Relaxed point defects in Cu2HgSnTe4 (I-42m)

Each is one defect in a periodic cell, named by the atoms that it adds and removes. Nearby atoms may have rearranged, and its site needn't be the most stable one. Unless it was free, the lattice is the bulk crystal's, which may come from another functional.

One Te vacancy (Cu12Hg6Sn6Te23, charge -2), relaxed in r2SCAN+rVV10:
47
Lattice="3.1101 -9.3303 -6.1475 3.1101 9.3303 -6.1475 9.3303 -3.1101 6.1475" pbc="T T T"
Te 7.802 -1.489 -10.46
Cu 6.231 -3.068 -9.141
Te 7.812 -4.657 -7.875
Te 10.924 -1.554 -7.788
Te 4.808 -1.415 -7.774
Te 4.7 4.672 -7.785
Sn 6.588 0.325 -6.232
Sn 6.221 -6.167 -6.14
Sn 12.409 0.116 -6.055
Hg 9.216 -3.034 -6.005
Hg 3.124 3.018 -6.028
Sn 6.276 6.213 -6.005
Te 10.769 1.646 -4.489
Te 7.864 4.548 -4.512
Te 7.883 -7.677 -4.441
Te 4.731 -4.519 -4.431
Te 10.909 -4.614 -4.311
Te 7.682 -1.515 -4.266
Te 13.984 -1.477 -4.324
Te 4.736 1.48 -4.335
Cu 6.517 -9.41 -3.22
Cu 3.051 -5.965 -3.247
Cu 9.391 0.002 -3.091
Cu 6.265 3.142 -3.071
Cu 9.27 6.148 -3.083
Cu 12.494 -3.097 -2.964
Cu 3.144 -0.062 -3.043
Cu 12.416 3.001 -3.047
Cu 9.328 -6.121 -2.946
Cu 6.351 -3.215 -2.863
Hg 5.133 -7.281 -2.14
Te 10.9 -7.773 -1.715
Te 4.668 -1.623 -1.702
Te 10.863 -1.574 -1.686
Te 1.608 1.56 -1.738
Te 7.852 1.597 -1.747
Te 10.889 4.64 -1.708
Te 7.647 -4.889 -1.46
Hg 12.422 -6.042 -0.054
Hg 12.418 -12.373 0.039
Sn 9.255 -3.177 -0.004
Hg 6.297 -0.013 -0.037
Sn 9.307 3.155 0.074
Te 10.815 -4.661 1.817
Te 7.792 -1.586 1.805
Te 10.893 1.621 1.797
Cu 9.363 0.005 3.107

One Te vacancy (Cu12Hg6Sn6Te23, charge -1, atomic moments summing to 0.7 μB), relaxed in r2SCAN+rVV10:
47
Lattice="3.1101 -9.3303 -6.1475 3.1101 9.3303 -6.1475 9.3303 -3.1101 6.1475" pbc="T T T"
Cu 6.238 -3.054 -9.134
Hg 8.119 1.92 -8.29
Te 7.827 -4.649 -7.885
Te 10.922 -1.546 -7.803
Te 4.695 4.661 -7.794
Te 4.823 -1.427 -7.748
Sn 6.243 -6.177 -6.156
Sn 6.561 0.29 -6.196
Hg 9.253 -3.047 -6.019
Sn 12.399 0.106 -6.043
Hg 3.099 3.041 -6.024
Sn 6.285 6.194 -6.03
Te 10.772 1.674 -4.493
Te 7.886 4.556 -4.524
Te 7.87 -7.668 -4.412
Te 4.751 -4.562 -4.416
Te 4.742 1.507 -4.35
Te 10.926 -4.61 -4.295
Te 7.725 -1.512 -4.271
Te 13.983 -1.5 -4.32
Te 4.697 7.823 -4.341
Cu 3.038 -5.978 -3.252
Cu 6.497 -9.421 -3.239
Cu 3.143 -0.04 -3.058
Cu 9.408 0.018 -3.087
Cu 6.281 3.155 -3.091
Cu 9.271 6.164 -3.089
Cu 12.421 3.012 -3.039
Cu 9.343 -6.115 -2.939
Cu 6.33 -3.178 -2.896
Cu 12.506 -3.097 -2.914
Te 10.889 -7.776 -1.703
Te 4.668 -1.595 -1.709
Te 10.851 -1.575 -1.674
Te 1.608 1.566 -1.745
Te 7.844 1.602 -1.748
Te 10.886 4.65 -1.72
Te 7.641 -4.85 -1.511
Hg 12.421 -12.382 0.034
Hg 12.42 -6.077 -0.016
Sn 9.246 -3.175 0.011
Hg 6.3 -0.006 -0.02
Sn 9.315 3.159 0.072
Te 10.821 -4.654 1.816
Te 7.796 -1.573 1.81
Te 10.893 1.629 1.808
Cu 9.362 0.018 3.117

One Sn vacancy (Cu12Hg6Sn5Te24, charge -4), relaxed in r2SCAN+rVV10:
47
Lattice="3.1101 -9.3303 -6.1475 3.1101 9.3303 -6.1475 9.3303 -3.1101 6.1475" pbc="T T T"
Cu 6.123 -3.037 -9.123
Cu 9.251 0.06 -9.138
Te 7.757 -4.673 -7.912
Te 10.867 -1.563 -7.902
Te 4.7 4.642 -7.885
Te 7.547 1.333 -7.75
Te 4.933 -1.286 -7.719
Hg 3.303 -2.937 -6.326
Hg 9.157 2.969 -6.308
Sn 12.415 0.006 -6.162
Sn 6.195 -6.165 -6.15
Hg 15.53 -3.068 -6.115
Hg 9.102 -2.975 -5.993
Hg 3.225 2.947 -5.987
Te 4.876 1.348 -4.56
Te 7.545 -1.311 -4.533
Te 7.719 -7.757 -4.393
Te 4.673 -4.639 -4.386
Te 10.912 -4.621 -4.405
Te 13.962 -1.497 -4.358
Te 10.877 1.536 -4.401
Te 7.725 4.651 -4.399
Te 4.667 7.752 -4.362
Cu 3.195 0.068 -3.158
Cu 9.356 -6.222 -3.101
Cu 6.359 -3.067 -3.125
Cu 9.302 -0.126 -3.14
Cu 6.113 3.029 -3.124
Cu 9.319 6.194 -3.087
Cu 3.224 -6.282 -3.023
Cu 12.546 -3.192 -2.988
Te 4.663 -1.598 -1.801
Te 10.912 -1.58 -1.751
Te 1.594 1.543 -1.754
Te 7.813 1.558 -1.834
Te 10.901 -7.779 -1.738
Te 7.788 -4.683 -1.731
Te 10.874 4.617 -1.737
Hg 6.176 0.067 -0.062
Sn 3.102 -3.088 -0.002
Sn 9.35 -3.114 -0.024
Sn 9.272 3.089 0.024
Te 10.891 -4.644 1.738
Te 7.779 -1.561 1.721
Te 10.889 1.602 1.745
Cu 9.372 -6.251 3.07
Cu 9.361 -0.008 3.07

One Sn vacancy (Cu12Hg6Sn5Te24, charge -2), relaxed in r2SCAN+rVV10:
47
Lattice="3.1101 -9.3303 -6.1475 3.1101 9.3303 -6.1475 9.3303 -3.1101 6.1475" pbc="T T T"
Cu 6.344 3.03 -9.154
Cu 6.111 -3.045 -9.142
Cu 9.232 0.1 -9.135
Te 7.75 -4.665 -7.923
Te 10.853 -1.541 -7.911
Te 4.702 4.626 -7.884
Te 4.883 -1.315 -7.731
Te 7.522 1.308 -7.683
Hg 3.287 -2.955 -6.286
Hg 9.167 2.975 -6.328
Sn 6.203 -6.19 -6.16
Hg 3.112 -9.285 -6.115
Hg 9.129 -2.955 -6.05
Sn 6.196 6.22 -6.121
Hg 3.237 2.936 -6.023
Te 7.554 -1.344 -4.48
Te 4.886 1.364 -4.479
Te 7.721 -7.761 -4.392
Te 4.666 -4.677 -4.392
Te 10.893 -4.625 -4.425
Te 13.971 -1.51 -4.359
Te 10.894 1.547 -4.425
Te 7.753 4.649 -4.409
Te 4.664 7.763 -4.347
Cu 9.316 -0.09 -3.172
Cu 9.346 -6.204 -3.112
Cu 6.299 -3.078 -3.13
Cu 3.192 0.051 -3.137
Cu 6.17 3.058 -3.103
Cu 9.312 6.211 -3.097
Cu 12.518 -3.196 -3.02
Te 7.772 -4.671 -1.754
Te 4.641 -1.61 -1.758
Te 10.905 -1.582 -1.77
Te 1.58 1.554 -1.782
Te 7.837 1.566 -1.786
Te 10.894 4.645 -1.757
Te 10.889 -7.757 -1.746
Sn 9.324 -9.329 -0.024
Sn 9.34 -3.121 -0.023
Hg 6.186 0.054 -0.045
Sn 9.323 3.119 0.006
Te 10.894 -4.654 1.737
Te 7.785 -1.559 1.726
Te 10.909 1.576 1.735
Cu 9.375 -6.256 3.068
Cu 9.345 0.02 3.068

One Sn vacancy (Cu12Hg6Sn5Te24, charge -3, atomic moments summing to 0.8 μB), relaxed in r2SCAN+rVV10:
47
Lattice="3.1101 -9.3303 -6.1475 3.1101 9.3303 -6.1475 9.3303 -3.1101 6.1475" pbc="T T T"
Cu 6.337 3.034 -9.158
Cu 6.119 -3.043 -9.135
Cu 9.236 0.088 -9.133
Te 7.757 -4.671 -7.922
Te 10.863 -1.545 -7.909
Te 4.701 4.633 -7.884
Te 4.901 -1.31 -7.725
Te 7.528 1.316 -7.709
Hg 3.29 -2.951 -6.301
Hg 9.164 2.974 -6.328
Sn 6.202 -6.179 -6.156
Hg 3.103 -9.285 -6.118
Sn 6.197 6.228 -6.129
Hg 9.114 -2.951 -6.04
Hg 3.239 2.93 -6.017
Te 7.546 -1.337 -4.493
Te 4.881 1.359 -4.497
Te 7.719 -7.758 -4.391
Te 4.664 -4.668 -4.392
Te 10.896 -4.618 -4.421
Te 13.969 -1.505 -4.359
Te 10.886 1.544 -4.418
Te 7.747 4.653 -4.411
Te 4.666 7.761 -4.355
Cu 9.311 -0.101 -3.162
Cu 9.35 -6.209 -3.109
Cu 6.309 -3.082 -3.127
Cu 3.189 0.052 -3.139
Cu 6.162 3.051 -3.108
Cu 9.316 6.206 -3.093
Cu 12.532 -3.198 -3.011
Te 4.646 -1.607 -1.77
Te 10.906 -1.584 -1.768
Te 1.586 1.554 -1.772
Te 7.833 1.564 -1.799
Te 10.891 -7.765 -1.743
Te 7.781 -4.672 -1.746
Te 10.886 4.634 -1.75
Hg 6.18 0.058 -0.051
Sn 9.317 -9.328 -0.017
Sn 9.345 -3.117 -0.021
Sn 9.306 3.11 0.017
Te 10.892 -4.652 1.739
Te 7.784 -1.558 1.726
Te 10.908 1.584 1.737
Cu 9.372 -6.256 3.071
Cu 9.351 0.014 3.07

One Sn vacancy (Cu12Hg6Sn5Te24, charge -1, atomic moments summing to 0.7 μB), relaxed in r2SCAN+rVV10:
47
Lattice="3.1101 -9.3303 -6.1475 3.1101 9.3303 -6.1475 9.3303 -3.1101 6.1475" pbc="T T T"
Cu 6.134 -3.065 -9.165
Cu 6.323 3.045 -9.153
Cu 9.251 0.078 -9.123
Te 7.753 -4.669 -7.917
Te 10.862 -1.555 -7.903
Te 4.684 4.631 -7.889
Te 4.899 -1.343 -7.744
Te 7.541 1.333 -7.707
Hg 3.273 -2.948 -6.284
Hg 9.176 2.989 -6.319
Sn 6.204 -6.204 -6.152
Hg 3.105 -9.297 -6.123
Sn 6.194 6.218 -6.131
Hg 9.147 -2.97 -6.046
Hg 3.216 2.951 -6.023
Te 7.56 -1.351 -4.491
Te 4.875 1.379 -4.495
Te 7.723 -7.762 -4.372
Te 4.665 -4.679 -4.388
Te 10.899 -4.63 -4.41
Te 13.972 -1.524 -4.36
Te 10.887 1.557 -4.423
Te 7.751 4.654 -4.414
Te 4.667 7.768 -4.351
Cu 9.313 -0.084 -3.175
Cu 9.357 -6.206 -3.102
Cu 6.292 -3.075 -3.133
Cu 3.19 0.056 -3.137
Cu 6.169 3.062 -3.113
Cu 12.52 -3.2 -3.007
Te 7.767 -4.668 -1.767
Te 4.642 -1.596 -1.76
Te 10.902 -1.58 -1.776
Te 1.58 1.551 -1.779
Te 7.824 1.566 -1.783
Te 10.889 4.645 -1.759
Te 10.895 -7.763 -1.734
Sn 9.319 -9.329 -0.013
Sn 9.332 -3.112 -0.023
Hg 6.189 0.048 -0.033
Sn 9.321 3.121 0.001
Te 10.895 -4.647 1.734
Te 7.785 -1.555 1.736
Te 10.898 1.575 1.74
Cu 6.206 -3.123 3.044
Cu 9.374 -6.246 3.066
Cu 9.348 0.018 3.076

One interstitial Te atom (Cu12Hg6Sn6Te25, charge -2), loosely relaxed in r2SCAN+rVV10:
49
Lattice="3.1101 -9.3303 -6.1475 3.1101 9.3303 -6.1475 9.3303 -3.1101 6.1475" pbc="T T T"
Cu 9.346 -0.104 -9.184
Cu 6.342 2.901 -9.227
Cu 6.347 -3.214 -9.097
Te 4.872 4.68 -8.048
Te 4.773 -1.532 -7.917
Te 11.037 -1.545 -7.92
Te 7.846 -4.794 -7.786
Te 7.772 1.366 -7.783
Hg 3.174 -3.145 -6.252
Hg 9.459 -3.119 -6.238
Sn 6.214 -6.281 -6.092
Hg 15.271 -3.37 -6.039
Sn 6.102 -0.028 -5.964
Hg 9.125 3.015 -5.945
Te 4.416 1.672 -4.58
Te 12.452 -6.144 -4.435
Te 4.658 -4.733 -4.379
Te 7.723 -1.697 -4.444
Te 10.929 1.428 -4.433
Te 7.738 -7.813 -4.337
Te 13.924 -1.596 -4.342
Te 7.627 4.708 -4.312
Te 4.664 7.682 -4.341
Te 10.309 -4.259 -3.843
Cu 9.348 -0.184 -3.223
Cu 3.162 0.003 -3.072
Cu 6.097 2.945 -3.142
Cu 6.16 -3.148 -2.995
Cu 12.418 -3.057 -2.907
Cu 9.033 -6.259 -2.815
Te 10.976 -7.767 -1.962
Te 7.825 1.454 -2.003
Te 11.068 4.483 -1.964
Te 4.739 -1.475 -1.696
Te 10.864 -1.475 -1.664
Te 7.545 -4.698 -1.487
Te 1.573 1.293 -1.482
Sn 8.469 3.979 -0.854
Hg 12.206 0.523 -0.364
Sn 9.486 -9.266 -0.061
Sn 9.313 -3.099 0.02
Sn 3.129 -3.039 -0.03
Hg 6.423 0.223 0.026
Te 10.981 -4.644 1.647
Te 7.802 -1.558 1.761
Te 11.287 1.08 2.087
Cu 9.523 -6.355 2.824
Cu 6.311 -3.205 3.059
Cu 9.456 -0.313 3.252

One interstitial Te atom (Cu12Hg6Sn6Te25, charge -1, atomic moments summing to 0.7 μB), loosely relaxed in r2SCAN+rVV10:
49
Lattice="3.1101 -9.3303 -6.1475 3.1101 9.3303 -6.1475 9.3303 -3.1101 6.1475" pbc="T T T"
Cu 9.329 -0.086 -9.196
Cu 6.313 2.968 -9.246
Cu 6.323 -3.234 -9.133
Te 11.017 -1.553 -7.972
Te 4.832 4.685 -8.031
Te 4.781 -1.562 -7.869
Te 7.836 -4.792 -7.813
Te 7.757 1.414 -7.827
Hg 9.464 -3.111 -6.253
Hg 3.143 -3.119 -6.192
Sn 6.193 -6.265 -6.104
Sn 6.164 -0.023 -6.006
Hg 9.134 3.034 -5.982
Te 7.731 -1.675 -4.452
Te 4.534 1.608 -4.512
Te 12.541 -6.071 -4.418
Te 4.675 -4.702 -4.377
Te 13.951 -1.596 -4.364
Te 10.917 1.459 -4.421
Te 4.648 7.694 -4.356
Te 7.734 -7.779 -4.336
Te 7.645 4.715 -4.336
Te 10.345 -4.253 -3.833
Cu 9.362 -0.177 -3.226
Cu 3.148 0.002 -3.066
Cu 6.177 2.963 -3.097
Cu 6.194 -3.136 -2.994
Cu 12.47 -3.082 -2.917
Cu 9.117 -6.291 -2.807
Te 10.979 4.523 -1.979
Te 7.857 1.431 -1.936
Te 10.935 -7.825 -1.811
Te 4.704 -1.51 -1.718
Te 10.861 -1.522 -1.686
Te 7.572 -4.713 -1.523
Te 1.56 1.323 -1.519
Sn 8.43 3.967 -0.813
Hg 12.399 0.267 -0.257
Sn 9.395 -9.334 -0.025
Sn 3.11 -3.057 -0.024
Sn 9.29 -3.114 0.018
Hg 6.294 0.202 -0.022
Hg 12.18 5.968 0.052
Te 10.936 -4.63 1.687
Te 7.803 -1.502 1.702
Te 11.228 1.08 2.048
Cu 9.476 -6.326 2.882
Cu 6.325 -3.148 2.963
Cu 9.394 -0.268 3.263

One interstitial Hg atom (Cu12Hg7Sn6Te24, charge +2), relaxed in r2SCAN+rVV10:
49
Lattice="3.1101 -9.3303 -6.1475 3.1101 9.3303 -6.1475 9.3303 -3.1101 6.1475" pbc="T T T"
Cu 6.393 -2.963 -9.074
Te 7.804 -4.67 -7.864
Te 10.86 -1.515 -7.911
Te 7.752 1.523 -7.918
Te 4.692 4.688 -7.94
Te 4.687 -1.549 -7.835
Sn 6.181 -6.209 -6.186
Hg 9.281 -2.999 -6.116
Sn 6.24 0.02 -6.122
Hg 9.325 3.033 -6.15
Hg 3.256 3.142 -6.14
Sn 6.183 6.231 -6.14
Te 4.682 7.844 -4.451
Te 7.741 -7.711 -4.406
Te 4.692 -4.678 -4.411
Te 10.84 -4.608 -4.372
Te 14.007 -1.48 -4.413
Te 4.64 1.485 -4.357
Te 10.88 1.507 -4.363
Te 7.751 4.662 -4.443
Te 7.763 -1.48 -4.309
Cu 12.619 -3.208 -3.217
Cu 6.115 3.174 -3.205
Cu 6.236 -9.301 -3.105
Cu 3.146 -6.209 -3.067
Cu 9.363 -6.249 -3.077
Cu 6.261 -3.147 -3.09
Cu 3.094 -0.062 -3.022
Cu 9.369 -0.013 -2.884
Cu 9.181 6.099 -2.925
Te 10.885 -7.85 -1.821
Te 7.755 -4.743 -1.794
Te 4.653 -1.651 -1.79
Te 10.965 -1.739 -1.755
Te 1.565 1.595 -1.839
Te 7.737 1.694 -1.763
Te 10.93 4.668 -1.795
Hg 12.415 -12.347 -0.057
Sn 9.311 -9.312 -0.013
Hg 12.41 -6.301 -0.041
Sn 9.309 -3.309 0.001
Hg 6.02 0.004 -0.028
Hg 9.357 -0.018 0.044
Sn 9.321 3.309 0.007
Te 10.909 -4.717 1.76
Te 7.689 -1.729 1.764
Te 10.959 1.78 1.796
Cu 9.35 -0.005 2.873
Cu 9.333 -6.252 3.043

One interstitial Hg atom (Cu12Hg7Sn6Te24, charge +1, atomic moments summing to 0.7 μB), relaxed in r2SCAN+rVV10:
49
Lattice="3.1101 -9.3303 -6.1475 3.1101 9.3303 -6.1475 9.3303 -3.1101 6.1475" pbc="T T T"
Cu 6.428 -2.977 -9.078
Te 4.726 -1.554 -7.854
Te 10.853 -1.516 -7.88
Te 7.751 1.551 -7.897
Te 4.661 4.695 -7.928
Te 7.824 -4.671 -7.836
Sn 6.195 -6.224 -6.174
Hg 9.339 -3.05 -6.067
Sn 6.235 0.022 -6.124
Hg 9.324 3.072 -6.128
Hg 3.154 3.179 -6.127
Te 7.771 -7.732 -4.414
Te 4.687 -4.678 -4.417
Te 10.909 -4.643 -4.351
Te 14.021 -1.481 -4.42
Te 4.611 1.497 -4.406
Te 10.868 1.508 -4.361
Te 7.708 4.68 -4.449
Te 4.709 7.864 -4.425
Te 7.757 -1.499 -4.339
Cu 12.635 -3.197 -3.191
Cu 6.071 3.182 -3.232
Cu 6.251 -9.271 -3.065
Cu 3.132 -6.193 -3.057
Cu 9.369 -6.247 -3.078
Cu 6.265 -3.157 -3.093
Cu 3.099 -0.073 -3.056
Cu 9.34 -0.023 -2.914
Cu 9.169 6.111 -2.944
Te 7.675 1.701 -1.881
Te 10.888 -7.854 -1.811
Te 7.767 -4.736 -1.782
Te 10.974 -1.745 -1.817
Te 4.662 -1.641 -1.797
Te 1.579 1.566 -1.822
Te 10.873 4.647 -1.785
Hg 12.416 -6.27 -0.059
Hg 6.103 0.017 -0.067
Sn 9.312 -9.302 -0.003
Sn 9.305 -3.241 -0.009
Sn 3.063 -3.075 -0.012
Hg 9.344 0.014 0.029
Sn 9.32 3.176 0.014
Te 10.893 -4.711 1.732
Te 7.674 -1.738 1.813
Te 11.003 1.767 1.905
Cu 9.36 -0.022 2.907
Cu 9.317 -6.233 3.04
Hg 9.297 -3.065 6.083

One interstitial Sn atom (Cu12Hg6Sn7Te24, charge +2), relaxed in r2SCAN+rVV10:
49
Lattice="3.1101 -9.3303 -6.1475 3.1101 9.3303 -6.1475 9.3303 -3.1101 6.1475" pbc="T T T"
Cu 6.245 -3.099 -9.18
Cu 9.339 -0.023 -9.127
Te 4.607 4.581 -8.012
Te 7.759 -4.706 -7.899
Te 4.699 -1.532 -7.899
Te 7.759 1.547 -7.89
Te 10.853 -1.609 -7.609
Sn 6.062 6.135 -6.261
Sn 6.154 -6.191 -6.163
Hg 3.127 -3.064 -6.15
Sn 6.203 0.021 -6.142
Hg 9.105 -3.272 -5.945
Te 7.784 -7.632 -4.368
Te 4.674 -4.658 -4.389
Te 10.939 -4.658 -4.35
Te 13.977 -1.54 -4.372
Te 4.686 1.569 -4.401
Te 10.899 1.562 -4.423
Te 7.716 4.637 -4.44
Te 4.605 7.783 -4.429
Te 7.723 -1.48 -4.347
Cu 3.142 -6.244 -3.1
Cu 6.242 -3.122 -3.082
Cu 3.173 -0.036 -3.104
Cu 9.398 -0.025 -3.106
Cu 9.42 -6.197 -2.997
Cu 12.468 -3.099 -3.026
Cu 6.224 3.096 -3.042
Cu 9.336 6.19 -2.984
Te 7.951 1.665 -1.853
Te 10.935 -7.797 -1.751
Te 7.807 -4.646 -1.776
Te 4.677 -1.599 -1.775
Te 1.633 1.53 -1.779
Te 10.926 4.64 -1.75
Te 10.878 -1.578 -1.749
Hg 6.361 0.26 -0.189
Hg 6.26 -6.217 -0.058
Hg 12.399 -12.317 -0.049
Sn 9.407 -9.256 0.046
Sn 9.363 -3.15 -0.023
Hg 12.396 0.005 0.015
Sn 9.372 3.167 0.04
Sn 4.787 -1.456 1.652
Te 10.889 -4.651 1.755
Te 7.926 -1.551 1.774
Te 10.904 1.612 1.768
Cu 9.342 -6.226 3.04
Cu 9.436 0.031 3.139

One interstitial Sn atom (Cu12Hg6Sn7Te24, charge +1, atomic moments summing to 0.7 μB), loosely relaxed in r2SCAN+rVV10:
49
Lattice="3.1101 -9.3303 -6.1475 3.1101 9.3303 -6.1475 9.3303 -3.1101 6.1475" pbc="T T T"
Te 7.622 -1.468 -10.508
Cu 6.217 -3.096 -9.147
Cu 9.332 -0.021 -9.129
Te 4.596 4.585 -8.035
Te 7.764 -4.702 -7.906
Te 4.667 -1.536 -7.865
Te 7.767 1.562 -7.885
Te 10.864 -1.589 -7.614
Sn 6.16 -6.188 -6.156
Sn 6.063 6.143 -6.216
Hg 3.103 -3.083 -6.13
Sn 6.21 0.026 -6.145
Hg 9.132 -3.263 -5.972
Te 7.791 -7.651 -4.385
Te 4.678 -4.656 -4.378
Te 10.938 -4.665 -4.354
Te 13.991 -1.558 -4.376
Te 7.749 -1.482 -4.369
Te 4.694 1.585 -4.412
Te 10.875 1.579 -4.423
Te 7.79 4.565 -4.376
Cu 3.137 -6.247 -3.106
Cu 6.27 -3.126 -3.1
Cu 3.172 -0.01 -3.121
Cu 9.4 -0.023 -3.097
Cu 9.418 -6.214 -3.01
Cu 12.468 -3.101 -3.03
Cu 6.229 3.079 -3.018
Cu 9.332 6.195 -2.983
Te 10.937 -7.808 -1.755
Te 7.819 -4.654 -1.784
Te 4.707 -1.571 -1.839
Te 1.634 1.548 -1.795
Te 7.945 1.646 -1.825
Te 10.892 -1.567 -1.744
Te 10.939 4.658 -1.738
Hg 6.361 0.178 -0.208
Hg 12.416 -12.305 -0.059
Hg 6.258 -6.203 -0.058
Sn 9.371 -3.153 -0.025
Hg 12.421 0.037 0.003
Sn 9.38 3.173 0.031
Sn 9.408 -9.248 0.076
Sn 4.727 -1.498 1.626
Te 10.884 -4.643 1.769
Te 7.906 -1.569 1.758
Te 10.901 1.612 1.769
Cu 9.324 -6.217 3.033
Cu 9.419 0.016 3.106

Te in place of one Cu atom (Cu11Hg6Sn6Te25, charge +3), relaxed in r2SCAN+rVV10:
48
Lattice="3.1101 -9.3303 -6.1475 3.1101 9.3303 -6.1475 9.3303 -3.1101 6.1475" pbc="T T T"
Cu 6.252 -3.145 -9.218
Te 6.196 3.074 -9.127
Te 7.784 -4.706 -7.929
Te 4.712 -1.589 -7.908
Te 10.926 -1.607 -7.897
Te 8.108 1.205 -7.711
Te 4.339 4.939 -7.749
Sn 6.266 -6.243 -6.179
Hg 9.294 -3.124 -6.178
Sn 6.166 -0.059 -6.088
Te 4.874 -4.382 -4.558
Te 13.761 -1.793 -4.547
Te 7.797 -7.744 -4.412
Te 10.866 -4.684 -4.414
Te 7.782 -1.562 -4.383
Te 10.876 1.541 -4.365
Te 4.705 1.575 -4.394
Te 7.724 4.68 -4.394
Te 4.662 7.754 -4.386
Cu 6.384 -9.465 -3.219
Cu 9.37 -6.257 -3.064
Cu 3.162 0.016 -3.088
Cu 9.341 -0.036 -3.067
Cu 6.256 3.089 -3.051
Cu 12.367 -3.224 -2.962
Cu 6.322 -3.064 -2.939
Te 10.899 -7.84 -1.779
Te 1.608 1.585 -1.797
Te 7.817 1.554 -1.782
Te 7.848 -4.688 -1.739
Te 10.854 -1.595 -1.744
Te 4.662 -1.547 -1.749
Te 10.807 4.701 -1.729
Sn 9.244 -9.256 -0.053
Hg 12.229 -6.082 -0.089
Hg 0.15 -0.063 -0.123
Sn 3.143 -3.052 0.022
Sn 9.287 -3.074 0.023
Hg 6.246 0.027 -0.031
Sn 9.301 3.099 0.007
Hg 6.267 -6.101 0.06
Hg 12.294 -0.096 0.108
Te 10.853 -4.571 1.779
Te 7.77 -1.539 1.757
Te 10.848 1.605 1.784
Cu 9.196 -6.07 2.979
Cu 6.215 -3.119 3.007
Cu 9.361 -0.025 3.06

Te in place of one Cu atom (Cu11Hg6Sn6Te25, charge +1), loosely relaxed in r2SCAN+rVV10:
48
Lattice="3.1101 -9.3303 -6.1475 3.1101 9.3303 -6.1475 9.3303 -3.1101 6.1475" pbc="T T T"
Cu 6.234 -3.136 -9.239
Te 10.895 -1.691 -7.984
Te 7.734 -4.738 -7.925
Te 4.663 -1.59 -7.934
Te 4.336 4.886 -7.818
Te 8.309 1.087 -7.578
Sn 6.172 -6.289 -6.202
Hg 9.304 -3.168 -6.181
Sn 12.287 -0.074 -6.173
Sn 6.128 6.28 -6.171
Hg 15.354 -3.02 -6.134
Sn 6.21 -0.078 -6.15
Te 4.879 -4.394 -4.537
Te 4.574 7.806 -4.454
Te 7.751 -7.738 -4.416
Te 10.88 -4.707 -4.4
Te 7.832 -1.532 -4.402
Te 13.876 -1.441 -4.404
Te 4.703 1.541 -4.44
Te 10.916 1.562 -4.364
Te 7.637 4.708 -4.41
Cu 6.359 -9.526 -3.297
Cu 9.361 -6.27 -3.069
Cu 12.478 -3.157 -3.142
Cu 3.166 -0.008 -3.092
Cu 9.379 -0.008 -3.08
Cu 6.23 3.064 -3.057
Cu 6.397 -3.025 -2.978
Te 3.713 -5.86 -2.37
Te 10.807 -7.916 -1.766
Te 4.664 -1.592 -1.762
Te 10.884 -1.627 -1.81
Te 1.537 1.479 -1.78
Te 7.801 1.53 -1.786
Te 10.782 4.667 -1.761
Te 7.846 -4.692 -1.743
Hg 12.195 -6.15 -0.135
Sn 9.306 -3.059 -0.023
Hg 6.196 0.03 -0.03
Sn 9.283 3.083 -0.003
Hg 6.286 -6.044 0.135
Hg 12.285 -0.094 0.066
Te 10.86 -4.573 1.737
Te 7.759 -1.558 1.725
Te 10.823 1.569 1.782
Cu 9.224 -6.05 2.962
Cu 6.22 -3.166 2.957
Cu 9.344 -0.061 3.084

Te in place of one Hg atom (Cu12Hg5Sn6Te25, charge +2), relaxed in r2SCAN+rVV10:
48
Lattice="3.1101 -9.3303 -6.1475 3.1101 9.3303 -6.1475 9.3303 -3.1101 6.1475" pbc="T T T"
Cu 9.373 -0.019 -9.183
Cu 6.228 3.135 -9.164
Cu 6.212 -3.155 -9.137
Te 7.779 -4.736 -7.897
Te 4.675 -1.551 -7.883
Te 10.912 -1.582 -7.895
Te 7.76 1.518 -7.9
Te 4.665 4.68 -7.861
Sn 6.204 -6.204 -6.108
Hg 9.283 -3.099 -6.139
Sn 6.211 -0.001 -6.144
Te 7.754 -7.754 -4.38
Te 4.656 -4.665 -4.386
Te 10.893 -4.653 -4.392
Te 7.735 -1.541 -4.399
Te 4.695 1.561 -4.413
Te 10.877 1.555 -4.382
Te 7.743 4.668 -4.398
Te 13.845 -1.416 -4.248
Te 4.748 7.656 -4.247
Cu 9.362 -6.24 -3.083
Cu 6.249 -3.144 -3.073
Cu 3.182 -0.041 -3.132
Cu 9.312 -0.014 -3.112
Cu 6.258 3.075 -3.064
Cu 12.42 -3.131 -3.007
Te 1.665 1.632 -1.933
Te 10.846 4.598 -1.862
Te 10.892 -7.798 -1.77
Te 7.815 -4.673 -1.778
Te 4.688 -1.584 -1.78
Te 10.836 -1.569 -1.763
Te 7.816 1.556 -1.766
Te 12.424 -12.37 -0.006
Sn 9.286 -9.274 -0.034
Hg 6.221 -6.19 -0.038
Hg 12.414 -6.213 -0.001
Sn 3.137 -3.099 -0.017
Sn 9.306 -3.113 -0.007
Hg 6.18 0.03 -0.015
Hg 12.394 -0.036 -0.007
Sn 9.293 3.103 0.035
Te 10.867 -4.634 1.739
Te 7.775 -1.561 1.722
Te 10.89 1.585 1.754
Cu 9.375 -6.247 3.05
Cu 6.204 -3.12 3.019
Cu 9.315 0.013 3.024
